Relaxed structures from a DFT study of these cases:
- an O vacancy with 2 N in place of 2 O beside it near the interface of amorphous HfO2 on amorphous In2O3
- an O vacancy near the interface of amorphous HfO2 on amorphous In2O3

They can include metastable forms and reference structures, such as a clean host or a free molecule. Learned potentials proposed many of the starting structures, and made any amorphous part.

A periodic cell (Hf40In52N2O155, charge +1, net moment 1 μB), relaxed in r2SCAN:
249
Lattice="11 0 0 0 11 0 0 0 26.2338" pbc="T T T"
O 10.91 9.512 0.024
Hf 5.439 5.592 0.217
Hf 7.709 8.168 0.226
O 9.52 7.216 0.338
O 5.846 9.528 0.26
O 10.895 4.59 0.443
O 1.065 0.878 0.53
O 3.75 6.548 0.527
In 9.815 0.229 0.647
O 7.723 0.875 0.744
In 1.702 5.729 0.773
O 2.668 3.724 0.984
O 2.792 9.758 1.123
In 0.725 2.898 1.325
In 5.705 0.411 1.37
In 4.29 8.358 1.425
O 3.765 1.346 1.578
O 6.379 7.301 1.622
O 8.651 9.394 1.678
O 9.878 2.009 1.869
In 10.697 8.41 1.919
In 7.909 2.912 1.995
O 5.5 4.716 2.018
O 1.507 7.408 2.151
In 2.109 0.23 2.439
O 6.075 2.105 2.611
In 4.165 3.167 2.654
O 0.986 4.907 2.874
O 8.151 4.747 3.114
O 0.161 10.294 3.066
O 5.575 10.254 3.221
O 1.337 2.049 3.254
In 7.434 9.274 3.316
In 6.338 6.052 3.406
O 4.236 7.559 3.433
In 10.084 5.422 3.557
O 10.009 7.528 3.75
In 10.266 1.514 3.898
In 2.322 6.563 3.85
O 8.225 2.04 4.062
O 3.467 4.607 4.154
In 6.303 1.037 4.545
O 7.127 7.645 4.456
O 2.656 10.644 4.469
O 4.314 2.097 4.617
In 1.542 3.703 4.61
O 10.392 3.534 4.736
In 4.201 9.143 4.845
O 7.844 10.49 4.946
In 0.766 9.701 5.031
In 8.186 3.739 5.338
O 6.311 5.136 5.383
O 2.193 8.161 5.35
O 1.275 5.675 5.586
In 8.908 7.618 5.609
O 10.688 0.567 5.682
O 9.172 5.586 5.663
In 4.727 3.813 5.803
In 3.172 0.981 6.085
O 5.067 10.788 6.134
O 6.652 2.518 6.173
O 1.807 2.674 6.405
O 10.334 8.982 6.47
O 4.573 8.009 6.631
In 8.963 10.672 6.645
In 10.723 4.996 6.95
In 2.574 6.824 7.044
In 5.962 6.444 7.109
O 7.529 7.975 7.156
O 4.132 5.289 7.279
O 1.881 0.008 7.529
In 0.307 1.697 7.515
O 4.181 2.431 7.459
O 9.664 3.199 7.499
In 5.71 9.468 7.814
In 6.01 1.507 7.858
O 7.393 10.89 8.061
O 1.496 5.096 8.158
O 10.063 6.504 8.286
O 10.108 0.198 8.375
In 2.934 3.715 8.531
In 0.341 9.344 8.488
O 7.231 5.271 8.6
O 1.718 7.765 8.722
O 4.744 0.087 9.008
In 8.245 7.242 9.009
O 5.843 7.825 9.096
O 1.468 2.279 9.353
In 8.656 3.598 9.362
In 2.696 0.501 9.509
O 6.628 2.55 9.579
O 9.526 8.922 9.64
In 0.6 6.101 9.738
In 8.678 10.915 9.994
O 4.009 4.152 10.234
O 10.317 4.484 10.211
In 5.977 4.645 10.174
O 1.296 10.167 10.213
O 9.276 1.917 10.663
In 5.609 1.018 10.868
O 6.746 10.215 10.863
In 0.301 2.872 11.12
O 7.842 7.323 11.083
In 5.712 8.273 11.119
O 3.609 1.171 11.319
O 7.637 4.413 11.479
O 1.615 4.91 11.491
O 0.428 7.318 11.466
In 1.965 8.784 11.537
O 5.445 6.15 11.598
In 9.576 8.273 11.734
In 3.602 5.234 12.084
O 9.146 10.276 12.065
N 3.859 8.523 12.363
O 6.744 1.345 12.541
In 8.314 2.743 12.534
O 0.973 1.642 12.738
In 7.404 6.119 12.779
In 0.147 5.564 12.919
O 10.25 3.703 12.96
In 3.042 2.203 13.07
In 7.26 10.394 13.147
O 4.544 3.665 13.183
O 6.316 8.545 13.162
O 0.967 9.541 13.181
O 9.435 6.875 13.377
In 10.423 10.822 13.614
O 3.52 6.302 13.905
O 9.317 1.532 14.033
O 1.745 3.841 14.152
O 7.359 3.448 14.38
O 3.723 0.918 14.507
O 6.257 5.999 14.539
Hf 4.777 7.934 14.539
Hf 0.225 2.608 14.592
In 2.278 10.265 14.646
O 9.155 9.333 14.659
Hf 5.501 4.022 14.943
O 0.615 6.149 14.877
O 7.017 0.184 15.127
O 0.628 0.527 15.213
Hf 10.385 7.778 15.335
Hf 2.448 5.422 15.488
O 6.505 8.348 15.645
Hf 8.055 2.002 15.708
O 1.173 8.633 15.686
N 3.94 9.501 15.698
O 9.764 3.441 15.757
O 3.656 3.785 15.926
Hf 4.939 0.404 16.125
O 9.058 6.287 16.199
O 5.983 2.385 16.293
O 3.562 6.96 16.334
Hf 8.092 9.816 16.515
O 9.255 0.561 16.617
O 1.025 2.452 16.598
Hf 7.097 6.69 16.553
O 5.834 5.077 16.782
O 9.875 8.79 17.029
Hf 2.503 8.445 17.209
Hf 9.407 4.575 17.341
Hf 0.226 0.762 17.394
O 1.875 4.975 17.397
O 6.298 10.585 17.449
O 3.653 0.948 17.541
O 8.133 3.013 17.584
Hf 2.672 3.045 17.653
O 7.509 8.182 17.831
O 1.4 10.219 17.948
Hf 6.362 3.772 18.145
O 0.889 7.367 18.104
O 7.719 5.451 18.354
O 4.504 3.206 18.593
O 10.7 4.386 18.776
O 8.577 10.168 18.833
O 1.579 1.581 18.942
O 10.147 1.494 19.024
Hf 10.298 8.526 19.014
O 3.28 8.919 19.116
Hf 6.614 9.589 19.149
Hf 1.338 5.748 19.33
Hf 2.969 0.026 19.366
O 2.203 3.795 19.631
O 5.839 7.805 19.584
O 3.274 6.117 19.671
O 9.157 7.17 19.899
O 4.999 10.687 19.893
Hf 0.3 2.862 20.125
O 6.155 4.422 20.141
Hf 7.2 6.371 20.245
Hf 9 0.509 20.402
O 10.598 9.939 20.4
O 7.249 1.764 20.549
Hf 4.134 3.604 20.541
O 0.57 7.479 20.599
Hf 4.055 7.582 20.603
O 3.695 1.631 20.822
O 7.224 10.212 21.064
O 0.36 4.898 21.157
O 2.05 10.634 21.223
O 9.637 2.43 21.322
O 8.479 5.101 21.325
Hf 5.668 0.727 21.519
O 5.505 6.543 21.63
Hf 7.502 3.434 21.834
Hf 9.961 6.501 21.849
Hf 0.933 9.065 21.852
O 1.138 2.414 21.983
O 3.244 4.657 21.987
O 7.847 7.562 21.979
O 5.429 2.793 22.158
O 2.826 7.973 22.159
O 9.318 0.102 22.383
O 10.052 8.488 22.68
O 4.32 10.863 22.726
Hf 2.557 1.029 22.794
Hf 8.074 9.526 22.894
Hf 1.368 4.418 23.004
O 0.649 6.415 23.208
Hf 10.287 1.722 23.266
O 6.54 4.705 23.253
Hf 6.61 6.729 23.422
O 6.827 0.266 23.526
O 8.287 2.729 23.507
Hf 4.497 4.364 23.61
O 6.207 8.764 23.675
O 0.87 0.487 23.752
O 3.04 2.785 23.804
O 9.181 6.256 23.903
O 1.193 8.948 23.919
O 10.819 3.592 24.005
Hf 2.671 7.248 24.147
O 4.696 6.357 24.186
O 2.561 5.186 24.454
Hf 5.073 10.272 24.547
Hf 10.474 7.837 24.738
O 3.181 0.425 24.845
O 8.606 9.005 24.819
O 9.411 1.07 25.015
O 3.552 8.899 24.984
Hf 7.472 1.717 25.084
In 9.397 4.652 25.246
O 4.968 3.876 25.53
O 6.973 6.522 25.481
O 5.504 1.138 25.551
O 1.231 7.239 25.648
Hf 1.805 10.131 25.552
In 3.545 2.262 25.86
O 7.876 3.527 26.149

A periodic cell (Hf40In52N2O155, charge +1, net moment 1 μB), relaxed in r2SCAN:
249
Lattice="11 0 0 0 11 0 0 0 26.2338" pbc="T T T"
O 10.899 9.509 0.026
Hf 5.456 5.57 0.244
Hf 7.708 8.167 0.223
O 9.515 7.2 0.319
O 5.84 9.514 0.257
O 10.909 4.591 0.447
O 1.068 0.867 0.539
In 9.812 0.231 0.637
O 3.776 6.531 0.553
O 7.721 0.876 0.741
In 1.718 5.729 0.745
O 2.682 3.716 0.989
O 2.795 9.736 1.123
In 0.736 2.9 1.339
In 5.714 0.396 1.375
In 4.308 8.35 1.437
O 3.774 1.33 1.586
O 6.419 7.296 1.651
O 8.659 9.39 1.673
O 9.888 2.002 1.865
In 10.699 8.4 1.919
In 7.919 2.9 2.005
O 5.529 4.697 2.036
O 1.499 7.383 2.154
In 2.119 0.211 2.439
O 6.087 2.088 2.616
In 4.178 3.148 2.66
O 1.006 4.88 2.873
O 8.178 4.729 3.122
O 0.179 10.271 3.081
O 5.601 10.226 3.217
O 1.353 2.027 3.256
In 7.453 9.226 3.317
In 6.382 6.023 3.424
O 4.247 7.543 3.433
In 10.111 5.402 3.567
O 9.977 7.507 3.731
In 2.342 6.539 3.844
In 10.285 1.481 3.888
O 8.245 2.008 4.061
O 3.487 4.586 4.158
In 6.332 1.003 4.535
O 7.116 7.629 4.499
O 2.69 10.613 4.46
O 4.336 2.073 4.616
In 1.556 3.683 4.613
O 10.406 3.505 4.72
In 4.237 9.113 4.858
O 7.877 10.45 4.941
In 0.807 9.685 5.045
In 8.235 3.697 5.362
O 6.354 5.096 5.393
O 2.23 8.135 5.359
O 1.284 5.656 5.579
In 8.921 7.595 5.616
O 10.712 0.545 5.679
O 9.205 5.565 5.685
In 4.756 3.782 5.799
In 3.195 0.959 6.067
O 5.108 10.768 6.13
O 6.672 2.487 6.161
O 1.826 2.639 6.391
O 10.361 8.948 6.463
O 4.628 7.975 6.641
In 8.999 10.646 6.638
In 10.754 4.979 6.978
In 2.612 6.786 7.039
In 6.006 6.39 7.124
O 7.568 7.933 7.202
O 4.167 5.254 7.258
In 0.332 1.669 7.508
O 4.195 2.392 7.473
O 9.663 3.163 7.455
O 1.901 10.963 7.49
In 6.024 1.439 7.811
In 5.771 9.402 7.822
O 1.541 5.068 8.145
O 7.432 10.849 8.053
O 10.149 6.52 8.301
O 10.155 0.147 8.373
In 0.364 9.268 8.478
In 2.982 3.699 8.554
O 7.276 5.243 8.619
O 1.777 7.729 8.718
O 4.768 0.001 8.962
In 8.326 7.18 9.034
O 5.86 7.747 9.125
O 1.508 2.249 9.336
In 8.677 3.529 9.338
In 2.717 0.459 9.442
O 6.619 2.493 9.54
O 9.571 8.888 9.675
In 0.688 6.059 9.764
In 8.725 10.863 9.996
O 10.389 4.418 10.091
O 4.002 4.352 10.216
In 5.998 4.579 10.188
O 1.36 10.105 10.188
O 9.322 1.853 10.638
In 5.63 0.903 10.781
O 6.806 10.111 10.798
In 0.341 2.89 11.111
In 5.94 8.13 11.133
O 3.638 1.111 11.237
O 7.961 7.27 11.162
O 7.749 4.288 11.349
O 1.676 4.884 11.529
O 0.462 7.281 11.466
In 2 8.762 11.538
O 5.665 6.085 11.695
In 9.677 8.277 11.783
In 3.667 5.451 12.141
O 9.095 10.24 12.129
O 6.73 1.283 12.445
In 8.328 2.626 12.479
N 3.416 7.7 12.61
O 1.043 1.748 12.745
In 7.688 5.855 12.762
In 3.094 2.212 12.947
O 10.208 3.741 12.931
O 4.541 3.649 13.043
In 0.278 5.54 13.001
O 5.689 8.886 13.066
O 0.961 9.652 13.109
In 7.155 10.376 13.15
O 9.556 6.866 13.427
In 10.332 10.764 13.728
O 9.313 1.539 14.026
O 7.248 3.342 14.247
O 1.622 3.984 14.225
O 4.086 5.843 14.327
O 3.706 0.965 14.463
Hf 0.19 2.643 14.587
O 6.722 5.864 14.556
In 2.239 10.367 14.612
Hf 4.613 7.962 14.682
O 9.056 9.28 14.681
Hf 5.421 4.141 14.84
O 0.805 6.358 14.859
O 6.975 0.212 15.105
O 0.586 0.586 15.212
Hf 10.392 7.783 15.379
O 6.382 8.296 15.533
Hf 2.487 5.385 15.588
Hf 7.983 2.069 15.671
O 9.688 3.491 15.723
O 1.072 8.833 15.695
N 3.835 9.591 15.746
O 3.614 3.682 15.95
Hf 4.887 0.483 16.119
O 5.935 2.456 16.275
O 9.158 6.31 16.276
O 3.39 7.087 16.345
Hf 7.132 6.683 16.473
Hf 8.063 9.881 16.515
O 9.205 0.61 16.596
O 0.937 2.493 16.628
O 5.726 5.199 16.734
O 9.848 8.878 17.043
Hf 2.373 8.565 17.228
Hf 0.147 0.796 17.411
Hf 9.381 4.573 17.366
O 6.244 10.63 17.424
O 1.884 4.972 17.453
O 3.588 0.972 17.552
O 8.055 3.052 17.565
Hf 2.631 3.014 17.68
O 7.448 8.249 17.724
O 1.296 10.26 18.038
Hf 6.271 3.845 18.061
O 0.822 7.379 18.08
O 7.667 5.489 18.299
O 4.464 3.22 18.604
O 10.68 4.406 18.797
O 8.526 10.208 18.826
O 10.089 1.536 19.028
O 1.53 1.604 18.968
Hf 10.253 8.558 19.009
O 3.224 8.96 19.127
Hf 6.572 9.615 19.119
Hf 1.314 5.769 19.345
Hf 2.926 0.058 19.403
O 5.825 7.822 19.549
O 2.175 3.81 19.669
O 3.247 6.142 19.682
O 9.098 7.201 19.877
O 4.967 10.702 19.893
Hf 0.27 2.887 20.147
O 6.127 4.44 20.107
Hf 7.161 6.376 20.233
Hf 8.961 0.526 20.414
O 10.544 9.956 20.414
O 7.224 1.766 20.579
Hf 4.112 3.626 20.551
O 0.526 7.491 20.588
Hf 4.036 7.618 20.584
O 3.666 1.645 20.83
O 7.192 10.211 21.057
O 0.33 4.916 21.172
O 2.004 10.661 21.24
O 9.611 2.444 21.336
O 8.456 5.109 21.299
Hf 5.641 0.736 21.525
O 5.482 6.573 21.608
Hf 7.477 3.447 21.831
Hf 9.922 6.515 21.844
Hf 0.899 9.077 21.846
O 1.111 2.433 22.003
O 3.22 4.675 22.005
O 7.827 7.56 21.982
O 2.798 7.994 22.135
O 5.401 2.81 22.157
O 9.285 0.118 22.395
O 10.027 8.498 22.677
O 4.291 10.871 22.73
Hf 2.529 1.043 22.814
Hf 8.049 9.533 22.888
Hf 1.341 4.433 23.018
O 6.511 4.724 23.238
O 0.633 6.438 23.208
Hf 10.263 1.739 23.274
Hf 6.572 6.744 23.415
O 6.8 0.276 23.527
O 8.254 2.744 23.509
Hf 4.472 4.371 23.619
O 6.185 8.777 23.666
O 0.844 0.509 23.771
O 3.023 2.793 23.822
O 9.173 6.259 23.899
O 1.174 8.967 23.907
O 10.791 3.61 24.014
Hf 2.653 7.261 24.119
O 4.658 6.372 24.155
O 2.529 5.199 24.479
Hf 5.056 10.279 24.546
Hf 10.465 7.842 24.729
O 8.593 9.01 24.815
O 3.165 0.424 24.854
O 9.391 1.089 25.019
O 3.538 8.899 24.967
Hf 7.455 1.732 25.087
In 9.39 4.677 25.272
O 4.967 3.878 25.533
O 6.945 6.535 25.475
O 5.493 1.136 25.562
O 1.236 7.27 25.647
Hf 1.797 10.118 25.561
In 3.543 2.254 25.871
O 7.864 3.544 26.161

A periodic cell (Hf40In52N2O155, charge +1, net moment 1 μB), relaxed in r2SCAN:
249
Lattice="11 0 0 0 11 0 0 0 26.2338" pbc="T T T"
O 10.857 9.486 -0.001
Hf 7.703 8.115 0.222
Hf 5.595 5.438 0.315
O 9.508 7.166 0.305
O 5.798 9.459 0.287
O 10.934 4.552 0.384
In 1.782 5.647 0.522
O 3.886 6.391 0.512
O 1.011 0.831 0.577
In 9.793 0.218 0.676
O 7.679 0.882 0.764
O 2.667 3.658 0.992
O 2.742 9.669 1.123
In 4.25 8.259 1.34
In 5.674 0.337 1.412
In 0.695 2.896 1.404
O 3.729 1.269 1.603
O 6.478 7.142 1.6
O 8.633 9.376 1.645
O 9.838 1.991 1.934
In 10.717 8.312 1.87
In 7.857 2.871 2.046
O 1.501 7.206 2.026
O 5.563 4.583 2.104
In 2.069 0.152 2.455
O 6.05 2.003 2.67
In 4.157 3.067 2.686
O 0.909 4.719 2.871
O 0.172 10.151 3.037
O 8.142 4.701 3.163
O 1.284 1.946 3.297
In 7.472 9.261 3.316
O 5.579 10.189 3.262
O 4.275 7.47 3.363
In 6.282 6.044 3.451
In 10.083 5.379 3.58
In 2.342 6.434 3.728
O 9.984 7.484 3.713
In 10.221 1.498 3.98
O 8.185 2.017 4.117
O 3.455 4.535 4.123
O 7.087 7.651 4.458
O 2.634 10.578 4.509
In 6.281 0.967 4.621
In 1.55 3.604 4.609
O 4.284 2.034 4.66
In 4.213 9.07 4.813
O 10.37 3.487 4.88
In 0.737 9.586 5.005
O 7.872 10.46 4.955
O 2.215 8.058 5.194
In 8.077 3.754 5.313
O 6.273 5.104 5.4
O 1.241 5.618 5.482
In 8.854 7.589 5.601
O 10.687 0.478 5.71
O 9.139 5.568 5.656
In 4.708 3.738 5.83
In 3.164 0.894 6.144
O 5.052 10.72 6.149
O 6.618 2.479 6.237
O 1.795 2.569 6.391
O 10.314 8.892 6.463
O 4.552 7.962 6.641
In 8.961 10.59 6.684
In 10.727 4.843 6.806
In 2.565 6.749 6.889
O 4.072 5.241 7.189
In 5.913 6.382 7.197
O 7.504 7.947 7.174
O 4.148 2.386 7.517
In 0.315 1.645 7.561
O 9.757 3.15 7.644
O 1.865 10.936 7.636
In 5.673 9.425 7.861
In 5.993 1.497 7.971
O 1.456 5.02 8.057
O 7.382 10.861 8.084
O 10.107 0.144 8.413
O 9.766 6.031 8.424
O 1.579 7.728 8.433
In 0.412 9.423 8.53
In 2.942 3.716 8.599
O 7.141 5.23 8.616
O 4.709 10.995 9.044
In 8.138 7.268 9.077
O 5.873 7.788 9.163
O 1.519 2.207 9.367
In 8.969 4.013 9.398
In 0.564 6.193 9.498
In 2.706 0.41 9.621
O 9.609 8.83 9.607
O 6.411 2.415 9.771
In 8.634 10.906 10.005
O 3.995 4.652 10.07
In 6.014 4.466 10.24
O 1.385 9.997 10.399
O 10.68 4.564 10.498
O 9.374 1.929 10.595
O 6.737 10.135 10.888
In 5.548 0.882 11
In 0.397 2.713 11.143
O 7.943 7.37 11.179
In 5.738 8.137 11.244
O 7.909 4.35 11.261
O 0.617 7.08 11.345
O 3.562 1.205 11.388
O 5.784 5.968 11.735
In 9.78 8.256 11.687
In 2.013 8.637 11.832
O 1.994 4.252 11.899
O 9.143 10.283 12.036
In 3.715 5.528 12.057
N 3.789 7.77 12.305
In 8.369 2.656 12.408
O 6.792 1.298 12.585
In 0.301 5.368 12.699
O 0.956 1.495 12.809
In 7.678 5.9 12.759
In 2.982 2.463 13.039
O 10.286 3.602 12.979
O 4.662 3.677 13.066
O 0.308 8.981 13.156
O 9.581 6.754 13.274
O 6.174 8.737 13.275
In 7.363 10.399 13.251
In 10.565 10.92 13.393
O 9.271 1.52 14.017
O 7.37 3.721 14.161
O 4.054 5.889 14.29
O 1.675 3.8 14.422
O 6.617 6.248 14.55
O 0.894 6.331 14.508
Hf 4.853 7.861 14.538
O 3.614 1.2 14.648
Hf 0.157 2.596 14.676
Hf 5.446 4.324 14.796
O 8.967 9.306 14.825
Hf 10.484 7.799 14.916
O 7.042 0.387 15.184
O 0.45 0.505 15.21
N 4.19 9.829 15.26
In 2.263 10.595 15.273
Hf 2.456 5.459 15.528
Hf 8.022 2.296 15.568
O 9.754 3.642 15.696
O 1.086 8.749 15.658
O 3.675 3.85 16.002
Hf 5.069 0.703 16.071
O 6.068 8.326 16.058
O 5.991 2.647 16.163
O 9.296 6.504 16.178
O 3.283 7.295 16.247
Hf 7.22 6.858 16.511
O 9.184 0.983 16.643
Hf 8.249 10.191 16.576
O 0.941 2.381 16.677
O 5.789 5.364 16.712
Hf 9.444 4.744 17.314
O 10.241 9.761 17.261
O 1.76 5.051 17.382
Hf 2.077 8.356 17.379
O 6.258 10.676 17.439
Hf 0.088 0.687 17.499
O 8.069 3.268 17.479
O 1.819 10.429 17.532
O 3.781 1.122 17.581
Hf 2.631 3.07 17.612
O 8.03 8.4 17.727
Hf 6.286 4.009 18.02
O 0.509 7.358 18.114
O 7.714 5.644 18.281
O 4.463 3.392 18.56
O 10.631 4.391 18.813
Hf 9.931 8.61 18.91
O 8.407 10.434 18.885
O 1.513 1.512 19.005
O 10.079 1.529 19.102
O 3.056 8.975 19.132
Hf 6.563 9.643 19.092
Hf 2.99 0.085 19.302
O 5.87 7.777 19.297
Hf 1.213 5.745 19.398
O 2.154 3.803 19.61
O 3.135 6.253 19.559
O 4.946 10.564 19.946
O 9.005 7.211 19.988
Hf 0.264 2.855 20.146
O 6.153 4.453 20.105
Hf 7.136 6.381 20.267
O 10.531 9.918 20.283
Hf 8.914 0.595 20.482
Hf 4.123 3.597 20.521
Hf 4.024 7.678 20.458
O 7.189 1.774 20.627
O 0.48 7.406 20.607
O 3.742 1.626 20.733
O 7.161 10.191 21.088
O 0.315 4.862 21.181
O 1.985 10.687 21.204
O 8.454 5.092 21.309
O 9.587 2.46 21.39
O 5.455 6.688 21.499
Hf 5.625 0.712 21.552
Hf 0.878 9.061 21.733
Hf 7.454 3.465 21.86
Hf 9.906 6.497 21.855
O 1.113 2.409 21.989
O 3.205 4.662 21.963
O 2.797 8.027 22.017
O 7.787 7.541 22.061
O 5.37 2.809 22.177
O 9.3 0.089 22.42
O 10.014 8.491 22.642
Hf 2.464 1.003 22.814
O 4.257 10.893 22.753
Hf 8.035 9.516 22.9
Hf 1.336 4.395 23.01
O 6.443 4.781 23.174
O 0.697 6.434 23.159
Hf 10.228 1.737 23.321
Hf 6.421 6.802 23.395
O 6.775 0.311 23.543
O 8.213 2.8 23.573
Hf 4.434 4.348 23.607
O 6.142 8.825 23.669
O 0.808 0.542 23.827
O 2.984 2.777 23.806
O 1.166 9.003 23.814
O 9.281 6.236 23.923
O 10.781 3.602 24.001
O 4.522 6.397 23.957
Hf 2.605 7.272 23.991
O 2.485 5.183 24.51
Hf 5.007 10.283 24.567
Hf 10.46 7.847 24.692
O 8.572 8.98 24.807
O 3.119 0.4 24.877
O 3.51 8.872 24.942
O 9.342 1.109 25.061
Hf 7.401 1.737 25.117
In 9.368 4.651 25.277
O 6.897 6.528 25.398
O 4.965 3.842 25.503
O 5.452 1.107 25.603
O 1.257 7.333 25.594
Hf 1.756 10.067 25.554
In 3.504 2.224 25.875
O 7.772 3.607 26.213

A periodic cell (Hf40In52N2O155, charge +2), relaxed in r2SCAN:
249
Lattice="11 0 0 0 11 0 0 0 26.2338" pbc="T T T"
O 10.889 9.498 0.003
Hf 7.705 8.152 0.232
O 5.832 9.505 0.248
Hf 5.469 5.553 0.262
O 9.519 7.189 0.32
O 10.924 4.58 0.408
O 1.047 0.857 0.546
O 3.781 6.514 0.514
In 9.817 0.226 0.666
In 1.722 5.715 0.713
O 7.713 0.873 0.756
O 2.675 3.707 0.969
O 2.781 9.736 1.109
In 5.696 0.382 1.379
In 0.725 2.901 1.353
In 4.281 8.335 1.415
O 3.758 1.322 1.571
O 6.392 7.255 1.609
O 8.65 9.379 1.667
O 9.874 2.008 1.889
In 10.705 8.378 1.907
In 7.898 2.893 2.014
O 5.516 4.675 2.043
O 1.513 7.351 2.122
In 2.103 0.201 2.445
O 6.067 2.069 2.627
In 4.163 3.124 2.666
O 0.963 4.837 2.858
O 0.165 10.249 3.043
O 8.149 4.732 3.123
O 5.578 10.219 3.222
O 1.33 2.013 3.262
In 7.459 9.271 3.326
In 6.307 6.059 3.426
O 4.258 7.515 3.417
In 10.09 5.408 3.571
In 2.333 6.508 3.815
O 10.023 7.517 3.751
In 10.261 1.509 3.929
O 8.217 2.027 4.069
O 3.463 4.57 4.139
O 7.138 7.64 4.453
O 2.646 10.61 4.488
In 6.294 1.006 4.566
O 4.301 2.058 4.632
In 1.549 3.658 4.613
O 10.392 3.515 4.796
In 4.203 9.106 4.845
O 7.856 10.488 4.948
In 0.749 9.637 5.004
In 8.124 3.753 5.29
O 2.204 8.114 5.296
O 6.287 5.119 5.38
O 1.268 5.641 5.548
O 9.149 5.565 5.646
In 8.901 7.596 5.629
O 10.714 0.531 5.689
In 4.715 3.771 5.81
In 3.172 0.929 6.119
O 5.065 10.753 6.146
O 6.639 2.504 6.18
O 1.819 2.614 6.4
O 10.335 8.946 6.468
O 4.57 7.979 6.637
In 8.992 10.643 6.645
In 10.718 4.93 6.889
In 2.571 6.783 6.989
In 5.942 6.399 7.145
O 4.11 5.255 7.242
O 7.5 7.947 7.166
In 0.335 1.675 7.547
O 4.178 2.4 7.492
O 9.729 3.165 7.583
O 1.885 10.966 7.62
In 5.715 9.426 7.832
In 6.014 1.486 7.876
O 7.404 10.873 8.04
O 1.48 5.037 8.123
O 9.993 6.383 8.263
O 10.143 0.168 8.386
In 0.397 9.365 8.532
In 2.954 3.708 8.566
O 7.226 5.227 8.614
O 1.689 7.735 8.623
O 4.742 0.029 9.026
In 8.226 7.216 9.016
O 5.836 7.768 9.12
O 1.51 2.244 9.4
In 8.752 3.668 9.4
In 2.704 0.435 9.589
O 6.604 2.479 9.626
In 0.597 6.125 9.639
O 9.542 8.89 9.587
In 8.675 10.912 9.943
O 3.992 4.405 10.188
In 6.002 4.535 10.2
O 10.392 4.555 10.359
O 1.379 10.043 10.382
O 9.345 1.918 10.633
O 6.807 10.156 10.841
In 5.633 0.913 10.871
In 0.376 2.864 11.145
O 7.87 7.315 11.107
In 5.693 8.137 11.154
O 3.644 1.19 11.346
O 7.789 4.333 11.364
O 0.418 7.273 11.388
O 1.694 4.801 11.623
O 5.692 5.981 11.736
In 9.607 8.291 11.671
In 2.027 8.64 11.732
In 3.63 5.526 12.046
O 9.236 10.313 11.977
N 3.782 7.775 12.35
O 6.761 1.327 12.539
In 8.342 2.68 12.478
In 0.063 5.539 12.748
In 7.591 5.949 12.749
O 0.959 1.529 12.777
O 10.267 3.641 12.98
In 3.068 2.17 13.108
O 6.178 8.779 13.122
O 4.413 3.764 13.185
In 7.392 10.43 13.16
O 9.463 6.914 13.35
O 0.795 9.188 13.459
In 10.55 10.876 13.451
O 9.293 1.51 14.022
O 1.697 3.684 14.22
O 7.271 3.596 14.284
O 3.671 0.761 14.525
O 6.485 6.164 14.547
Hf 4.991 7.878 14.459
Hf 0.138 2.529 14.638
O 3.918 6.047 14.613
O 0.681 6.231 14.642
O 9.111 9.451 14.553
Hf 5.381 4.267 14.892
In 2.224 10.109 14.869
O 7 0.329 15.128
O 0.605 0.427 15.25
Hf 10.511 7.912 15.176
Hf 2.283 5.213 15.386
Hf 7.998 2.16 15.636
O 6.693 8.468 15.644
N 4.107 9.469 15.619
O 9.733 3.562 15.692
O 1.394 8.388 15.897
O 3.618 3.68 15.958
Hf 4.978 0.572 16.117
O 9.207 6.445 16.205
O 5.946 2.521 16.259
Hf 8.126 9.97 16.428
Hf 7.22 6.796 16.533
O 4.05 8.261 16.501
O 9.226 0.758 16.59
O 0.919 2.419 16.645
O 5.765 5.287 16.766
O 10.048 9.155 16.858
Hf 9.427 4.657 17.314
O 1.817 5.071 17.303
Hf 0.167 0.699 17.417
O 6.227 10.559 17.382
O 3.643 1.013 17.537
O 8.088 3.145 17.52
Hf 2.627 3.057 17.663
Hf 2.265 8.317 17.717
O 7.836 8.276 17.855
O 1.518 10.207 17.95
Hf 6.3 3.899 18.058
O 0.517 7.35 18.214
O 7.721 5.539 18.295
O 4.471 3.257 18.589
O 10.672 4.371 18.776
Hf 9.866 8.562 18.842
O 8.487 10.35 18.766
O 10.152 1.484 19.05
O 1.571 1.616 18.958
Hf 6.569 9.654 19.11
O 3.006 6.587 19.215
Hf 3 0.137 19.426
Hf 1.159 5.769 19.426
O 3.271 9.099 19.377
O 5.837 7.825 19.454
O 2.209 3.905 19.612
O 9.11 7.107 19.944
O 5.059 10.834 19.851
O 6.139 4.434 20.092
Hf 0.288 2.854 20.153
Hf 7.169 6.366 20.253
O 10.479 9.821 20.273
Hf 8.975 0.541 20.422
O 7.253 1.765 20.594
Hf 4.149 3.559 20.556
Hf 4.028 7.581 20.568
O 0.574 7.345 20.741
O 3.647 1.639 20.858
O 7.225 10.193 21.044
O 0.304 4.839 21.188
O 1.923 10.702 21.23
O 9.629 2.424 21.338
O 8.45 5.083 21.314
Hf 5.696 0.723 21.575
O 5.491 6.573 21.551
Hf 0.862 9.051 21.774
Hf 7.493 3.435 21.852
O 3.26 4.749 21.9
Hf 9.92 6.48 21.888
O 1.13 2.414 21.989
O 7.818 7.552 21.989
O 2.817 7.973 22.106
O 5.419 2.79 22.153
O 9.351 0.072 22.375
O 10.026 8.475 22.67
O 4.287 10.846 22.706
Hf 2.519 1.012 22.814
Hf 8.068 9.514 22.888
Hf 1.354 4.394 23.024
O 6.497 4.731 23.212
Hf 10.264 1.714 23.299
O 0.61 6.369 23.265
Hf 6.574 6.748 23.428
O 6.81 0.281 23.492
O 8.268 2.74 23.526
Hf 4.466 4.394 23.602
O 6.182 8.784 23.643
O 0.849 0.53 23.83
O 3.018 2.813 23.761
O 9.146 6.249 23.91
O 1.173 8.966 23.855
O 10.802 3.589 24.007
O 4.651 6.397 24.093
Hf 2.651 7.268 24.096
O 2.562 5.193 24.444
Hf 5.049 10.264 24.544
Hf 10.473 7.832 24.729
O 3.171 0.433 24.843
O 8.579 8.981 24.806
O 3.53 8.906 24.949
O 9.377 1.055 25.024
Hf 7.453 1.731 25.11
In 9.39 4.665 25.267
O 4.972 3.877 25.501
O 6.939 6.522 25.461
Hf 1.777 10.124 25.54
O 5.498 1.123 25.55
O 1.255 7.287 25.636
In 3.546 2.261 25.853
O 7.858 3.537 26.164
